Relaxed structures: Pm-3m HfIr3(100) on Fm-3m PbSe(100)

5 cells of HfIr3(100) on 4 of PbSe(100), with [02-1] along [011]; the film is strained by −1.0% and −1.0% in the plane and +0.9% along its normal. The learned potential PET-MAD placed the film on the substrate, for up to three pairs of terminations. DFT then relaxed up to 6 Å on each side of the interface, with the rest of the substrate held and the rest of the film rigid, and the same atoms of each slab alone.

The interface (15 Hf, 45 Ir, 32 Pb and 32 Se atoms), relaxed in r2SCAN+rVV10:
124
Lattice="8.6904 0 0 0 8.6904 0 0 0 48" pbc="T T F"
Pb 2.167 2.171 7.221
Pb 6.513 2.171 7.221
Se 4.343 4.338 7.201
Se 8.688 4.338 7.201
Pb 2.167 6.516 7.221
Pb 6.513 6.516 7.221
Se 4.343 8.683 7.201
Se 8.688 8.683 7.201
Pb 4.342 0 10.098
Pb 8.687 0 10.098
Se 2.168 2.169 10.106
Se 6.513 2.169 10.106
Pb 4.342 4.345 10.098
Pb 8.687 4.345 10.098
Se 2.168 6.514 10.106
Se 6.513 6.514 10.106
Se 0 0 13.307
Se 4.345 0 13.307
Pb 2.173 2.173 13.307
Pb 6.518 2.173 13.307
Se 0 4.345 13.307
Se 4.345 4.345 13.307
Pb 2.173 6.518 13.307
Pb 6.518 6.518 13.307
Pb 0 0 16.38
Pb 4.345 0 16.38
Se 2.173 2.173 16.38
Se 6.518 2.173 16.38
Pb 0 4.345 16.38
Pb 4.345 4.345 16.38
Se 2.173 6.518 16.38
Se 6.518 6.518 16.38
Se 0 0 19.452
Se 4.345 0 19.452
Pb 2.173 2.173 19.452
Pb 6.518 2.173 19.452
Se 0 4.345 19.452
Se 4.345 4.345 19.452
Pb 2.173 6.518 19.452
Pb 6.518 6.518 19.452
Pb 0 0 22.525
Pb 4.345 0 22.525
Se 2.173 2.173 22.525
Se 6.518 2.173 22.525
Pb 0 4.345 22.525
Pb 4.345 4.345 22.525
Se 2.173 6.518 22.525
Se 6.518 6.518 22.525
Se 8.684 0.024 25.426
Se 4.334 4.371 25.416
Pb 2.074 2.227 25.459
Pb 6.471 2.316 25.485
Se 8.686 4.329 25.491
Pb 6.428 6.563 25.466
Pb 2.128 6.659 25.478
Se 4.339 8.674 25.518
Pb 7.176 0.57 28.491
Pb 2.77 4.887 28.486
Pb 3.526 1.481 28.704
Pb 7.875 5.842 28.68
Se 5.485 3.79 28.824
Se 1.294 8.047 28.882
Se 0.559 2.704 29.392
Se 4.943 7.048 29.45
Ir 5.957 5.207 30.846
Ir 1.567 0.901 30.872
Ir 6.786 7.844 30.926
Ir 4.188 0.046 30.993
Ir 7.628 1.738 31.012
Ir 5.077 2.589 30.958
Ir 2.45 3.531 30.956
Ir 8.519 4.394 31.003
Ir 3.267 6.105 30.964
Ir 0.657 6.952 30.996
Hf 8.533 0.016 32.925
Ir 5.896 0.88 32.894
Hf 3.287 1.774 32.95
Ir 0.706 2.614 32.894
Hf 6.783 3.501 32.938
Ir 4.165 4.356 32.858
Ir 7.637 6.104 32.904
Ir 2.444 7.85 32.88
Hf 1.536 5.23 32.952
Hf 5.058 6.948 32.953
Ir 4.166 0.009 34.895
Ir 1.564 0.885 34.905
Ir 7.649 1.754 34.897
Ir 5.04 2.626 34.896
Ir 2.436 3.494 34.896
Ir 8.511 4.364 34.901
Ir 5.9 5.226 34.908
Ir 3.309 6.102 34.889
Ir 0.699 6.974 34.904
Ir 6.775 7.841 34.904
Hf 8.514 0.02 36.858
Ir 5.908 0.887 36.898
Hf 3.299 1.758 36.858
Ir 0.694 2.625 36.898
Hf 6.776 3.496 36.858
Ir 4.17 4.363 36.898
Hf 1.561 5.234 36.858
Ir 7.646 6.101 36.898
Hf 5.037 6.973 36.858
Ir 2.432 7.84 36.898
Ir 4.174 0.017 38.879
Ir 1.565 0.886 38.878
Ir 7.65 1.755 38.879
Ir 5.041 2.625 38.878
Ir 2.436 3.493 38.879
Ir 8.517 4.363 38.878
Ir 5.912 5.231 38.879
Ir 3.303 6.101 38.878
Ir 0.698 6.97 38.879
Ir 6.779 7.839 38.878
Hf 8.516 0.018 40.821
Ir 5.91 0.884 40.806
Hf 3.302 1.757 40.821
Ir 0.696 2.622 40.806
Hf 6.778 3.495 40.821
Ir 4.172 4.36 40.806
Hf 1.564 5.233 40.821
Ir 7.649 6.098 40.806
Hf 5.04 6.971 40.821
Ir 2.434 7.837 40.806

The strained slab of Pm-3m HfIr3(100) alone (15 Hf and 45 Ir atoms), relaxed in r2SCAN+rVV10:
60
Lattice="8.6904 0 0 0 8.6904 0 0 0 23.04" pbc="T T F"
Ir 4.168 0.02 6.61
Ir 1.562 0.893 6.609
Ir 7.644 1.758 6.609
Ir 5.038 2.631 6.61
Ir 2.43 3.497 6.61
Ir 8.515 4.369 6.609
Ir 5.906 5.235 6.609
Ir 3.3 6.108 6.61
Ir 0.692 6.973 6.609
Ir 6.776 7.846 6.61
Hf 8.514 0.022 8.516
Ir 5.907 0.891 8.502
Hf 3.3 1.76 8.516
Ir 0.693 2.629 8.501
Hf 6.776 3.498 8.516
Ir 4.169 4.367 8.501
Hf 1.562 5.236 8.516
Ir 7.645 6.105 8.501
Hf 5.038 6.975 8.517
Ir 2.431 7.843 8.502
Ir 4.168 0.023 10.505
Ir 1.561 0.892 10.505
Ir 7.644 1.761 10.505
Ir 5.038 2.63 10.505
Ir 2.43 3.499 10.505
Ir 8.514 4.368 10.505
Ir 5.906 5.237 10.505
Ir 3.299 6.106 10.505
Ir 0.692 6.975 10.505
Ir 6.776 7.844 10.505
Hf 8.512 0.024 12.455
Ir 5.907 0.891 12.495
Hf 3.298 1.762 12.455
Ir 0.692 2.629 12.495
Hf 6.774 3.5 12.455
Ir 4.169 4.367 12.495
Hf 1.56 5.238 12.455
Ir 7.645 6.105 12.495
Hf 5.036 6.977 12.455
Ir 2.431 7.843 12.495
Ir 4.173 0.021 14.476
Ir 1.564 0.891 14.475
Ir 7.649 1.759 14.476
Ir 5.04 2.629 14.475
Ir 2.434 3.497 14.476
Ir 8.516 4.367 14.475
Ir 5.911 5.235 14.476
Ir 3.302 6.105 14.475
Ir 0.696 6.973 14.476
Ir 6.778 7.843 14.475
Hf 8.514 0.023 16.418
Ir 5.909 0.888 16.403
Hf 3.3 1.761 16.418
Ir 0.695 2.626 16.403
Hf 6.776 3.499 16.418
Ir 4.171 4.364 16.403
Hf 1.562 5.237 16.418
Ir 7.647 6.103 16.403
Hf 5.038 6.975 16.418
Ir 2.433 7.841 16.403

The interface (15 Hf, 45 Ir, 32 Pb and 32 Se atoms), relaxed in r2SCAN+rVV10:
124
Lattice="8.6904 0 0 0 8.6904 0 0 0 48" pbc="T T F"
Pb 2.167 2.171 7.141
Pb 6.513 2.171 7.141
Se 4.343 4.338 7.121
Se 8.688 4.338 7.121
Pb 2.167 6.516 7.141
Pb 6.513 6.516 7.141
Se 4.343 8.683 7.121
Se 8.688 8.683 7.121
Pb 4.342 0 10.019
Pb 8.687 0 10.019
Se 2.168 2.169 10.026
Se 6.513 2.169 10.026
Pb 4.342 4.345 10.019
Pb 8.687 4.345 10.019
Se 2.168 6.514 10.026
Se 6.513 6.514 10.026
Se 0 0 13.228
Se 4.345 0 13.228
Pb 2.173 2.173 13.228
Pb 6.518 2.173 13.228
Se 0 4.345 13.228
Se 4.345 4.345 13.228
Pb 2.173 6.518 13.228
Pb 6.518 6.518 13.228
Pb 0 0 16.3
Pb 4.345 0 16.3
Se 2.173 2.173 16.3
Se 6.518 2.173 16.3
Pb 0 4.345 16.3
Pb 4.345 4.345 16.3
Se 2.173 6.518 16.3
Se 6.518 6.518 16.3
Se 0 0 19.373
Se 4.345 0 19.373
Pb 2.173 2.173 19.373
Pb 6.518 2.173 19.373
Se 0 4.345 19.373
Se 4.345 4.345 19.373
Pb 2.173 6.518 19.373
Pb 6.518 6.518 19.373
Pb 0 0 22.445
Pb 4.345 0 22.445
Se 2.173 2.173 22.445
Se 6.518 2.173 22.445
Pb 0 4.345 22.445
Pb 4.345 4.345 22.445
Se 2.173 6.518 22.445
Se 6.518 6.518 22.445
Pb 6.422 2.107 25.373
Pb 2.116 2.226 25.399
Se 4.34 4.303 25.399
Se 0.031 4.358 25.355
Pb 2.086 6.512 25.37
Pb 6.452 6.533 25.385
Se 4.366 8.674 25.423
Se 8.676 8.653 25.363
Pb 6.867 3.691 28.393
Pb 3.135 5.318 28.536
Pb 1.967 0.084 28.57
Pb 7.308 0.498 28.596
Se 0.95 2.975 28.788
Se 5.597 6.733 28.969
Se 4.399 1.759 29.285
Se 0.214 6.176 29.296
Ir 6.28 2.574 31.007
Ir 1.054 4.371 31.01
Ir 2.833 0.829 31.13
Hf 0.228 1.751 31.088
Hf 7.072 5.222 31.11
Ir 4.465 6.048 31.085
Ir 8.072 7.842 31.057
Hf 5.411 8.619 31.13
Hf 3.659 3.478 31.168
Hf 1.978 6.967 31.212
Ir 7.155 0.849 33.011
Ir 4.565 1.722 33.044
Ir 1.928 2.611 33.018
Ir 8.001 3.464 32.982
Ir 5.403 4.329 33.026
Ir 0.194 6.053 33.021
Ir 6.299 6.931 33.023
Ir 1.067 8.689 33.041
Ir 2.791 5.193 33.074
Ir 3.7 7.814 33.078
Ir 2.799 0.863 35.046
Hf 0.189 1.728 35.036
Ir 6.282 2.597 35.033
Hf 3.671 3.459 35.048
Ir 1.056 4.326 35.041
Hf 7.154 5.196 35.042
Ir 4.543 6.068 35.045
Hf 1.924 6.939 35.05
Ir 8.016 7.805 35.037
Hf 5.421 8.685 35.051
Ir 7.146 0.856 37.017
Ir 4.54 1.727 37.017
Ir 1.932 2.595 37.017
Ir 8.017 3.465 37.017
Ir 5.408 4.333 37.017
Ir 2.802 5.203 37.017
Ir 0.194 6.071 37.017
Ir 6.279 6.941 37.017
Ir 3.67 7.809 37.017
Ir 1.064 8.679 37.017
Ir 2.801 0.857 39.014
Hf 0.193 1.728 38.973
Ir 6.277 2.595 39.014
Hf 3.669 3.466 38.973
Ir 1.062 4.333 39.014
Hf 7.145 5.204 38.973
Ir 4.539 6.071 39.014
Hf 1.931 6.942 38.973
Ir 8.015 7.809 39.014
Hf 5.407 8.68 38.973
Ir 7.149 0.853 40.891
Ir 4.541 1.725 40.891
Ir 1.935 2.591 40.891
Ir 8.017 3.463 40.891
Ir 5.411 4.329 40.891
Ir 2.803 5.201 40.891
Ir 0.197 6.067 40.891
Ir 6.279 6.939 40.891
Ir 3.673 7.805 40.891
Ir 1.065 8.678 40.891

The strained slab of Pm-3m HfIr3(100) alone (15 Hf and 45 Ir atoms), relaxed in r2SCAN+rVV10:
60
Lattice="8.6904 0 0 0 8.6904 0 0 0 23.04" pbc="T T F"
Hf 0.19 1.731 6.646
Hf 3.666 3.469 6.646
Hf 7.142 5.207 6.646
Hf 1.928 6.945 6.646
Hf 5.404 8.683 6.646
Ir 2.797 0.861 6.654
Ir 6.274 2.599 6.654
Ir 1.059 4.337 6.654
Ir 4.535 6.075 6.654
Ir 8.012 7.813 6.654
Ir 7.143 0.861 8.573
Ir 4.535 1.73 8.573
Ir 1.928 2.599 8.573
Ir 8.011 3.468 8.573
Ir 5.405 4.338 8.573
Ir 2.797 5.206 8.573
Ir 0.19 6.076 8.573
Ir 6.273 6.944 8.573
Ir 3.666 7.814 8.573
Ir 1.059 8.682 8.573
Ir 2.797 0.861 10.563
Hf 0.19 1.731 10.576
Ir 6.274 2.599 10.563
Hf 3.666 3.469 10.576
Ir 1.059 4.338 10.563
Hf 7.142 5.207 10.576
Ir 4.535 6.076 10.563
Hf 1.928 6.945 10.576
Ir 8.012 7.814 10.563
Hf 5.404 8.683 10.576
Ir 7.141 0.861 12.543
Ir 4.536 1.732 12.543
Ir 1.927 2.599 12.543
Ir 8.012 3.47 12.543
Ir 5.404 4.337 12.543
Ir 2.798 5.208 12.543
Ir 0.189 6.075 12.543
Ir 6.274 6.946 12.543
Ir 3.665 7.813 12.543
Ir 1.06 8.684 12.543
Ir 2.796 0.862 14.54
Hf 0.188 1.733 14.499
Ir 6.272 2.6 14.54
Hf 3.664 3.471 14.499
Ir 1.058 4.338 14.54
Hf 7.141 5.209 14.499
Ir 4.534 6.076 14.54
Hf 1.926 6.947 14.499
Ir 8.01 7.814 14.54
Hf 5.402 8.685 14.499
Ir 7.144 0.858 16.417
Ir 4.536 1.73 16.417
Ir 1.93 2.596 16.417
Ir 8.012 3.468 16.417
Ir 5.406 4.334 16.417
Ir 2.798 5.206 16.417
Ir 0.192 6.072 16.417
Ir 6.274 6.944 16.417
Ir 3.668 7.81 16.417
Ir 1.06 8.682 16.417
